Relaxed surfaces of BiTlS2 (C2/m)

Miller indices refer to the conventional cell with roughly a = 15.7 Å, b = 4.1 Å, c = 8.7 Å, beta = 125.1°. A slab's termination, or an adsorbate's site, needn't be the most stable one. Unless it was free, the lattice is the bulk crystal's, which may come from another functional.

A (100) slab (6 Bi, 12 S and 6 Tl atoms), relaxed in r2SCAN:
24
Lattice="4.0432 0 0 0 8.9634 0 0 0 29.8325" pbc="T T F"
Tl 0 7.925 7.143
S 2.022 1.41 7.639
Bi 0 3.591 7.647
S 2.022 5.425 7.693
S 0 8.221 10.06
Bi 2.022 1.124 10.169
S 0 3.282 10.172
Tl 2.022 5.808 10.586
Tl 2.022 3.515 13.252
S 0 1.051 13.648
Bi 2.022 8.152 13.607
S 0 6.003 13.681
S 2.022 3.908 16.184
Bi 0 5.77 16.225
S 2.022 7.92 16.151
Tl 0 1.444 16.581
Tl 0 8.115 19.246
S 2.022 1.677 19.66
Bi 0 3.835 19.664
S 2.022 5.701 19.773
S 0 8.497 22.14
Bi 2.022 1.368 22.185
S 0 3.549 22.193
Tl 2.022 5.997 22.69

A (40-1) slab (6 Bi, 12 S and 6 Tl atoms), relaxed in r2SCAN:
24
Lattice="4.0432 0 0 2.0216 14.5908 0 0 0 27.7321" pbc="T T F"
Tl 2.022 13.127 7.553
S 2.022 0.417 8.706
Bi 4.043 2.525 9.581
S 2.022 12.134 10.21
S 2.022 4.184 10.265
Tl 4.043 6.718 10.91
Bi 4.043 13.773 10.977
S 4.043 1.257 11.769
S 2.022 8.689 12.364
Tl 2.022 3.348 13.132
Bi 4.043 10.648 13.15
S 4.043 5.752 13.666
S 2.022 12.304 14.067
Tl 2.022 0.118 14.6
Bi 2.022 7.408 14.582
S 4.043 9.367 15.368
S 4.043 2.209 15.963
Bi 2.022 4.283 16.755
Tl 2.022 11.338 16.822
S 4.043 5.922 17.522
S 4.043 13.872 17.467
Bi 4.043 0.941 18.151
S 2.022 3.048 19.026
Tl 4.043 4.929 20.179

A (201) slab (6 Bi, 12 S and 6 Tl atoms), relaxed in r2SCAN:
24
Lattice="4.0432 0 0 2.0216 14.8812 0 0 0 26.507" pbc="T T F"
S 4.043 4.057 7.181
Bi 2.022 2.437 7.859
S 4.043 0.409 8.878
Tl 4.043 12.939 9.394
Tl 4.043 5.421 9.669
S 2.022 3.249 10.312
S 2.022 10.851 10.91
Bi 4.043 1.213 11.271
Bi 4.043 9.16 11.606
S 4.043 14.413 12.008
S 2.022 7.147 12.458
Tl 4.043 4.722 13.089
Tl 2.022 12.325 13.418
S 4.043 9.899 14.049
S 2.022 2.633 14.499
Bi 2.022 7.887 14.901
Bi 4.043 0.953 15.236
S 4.043 6.195 15.597
S 4.043 13.798 16.195
Tl 2.022 11.626 16.838
Tl 2.022 4.107 17.113
S 4.043 1.756 17.629
Bi 4.043 14.61 18.648
S 2.022 12.99 19.326
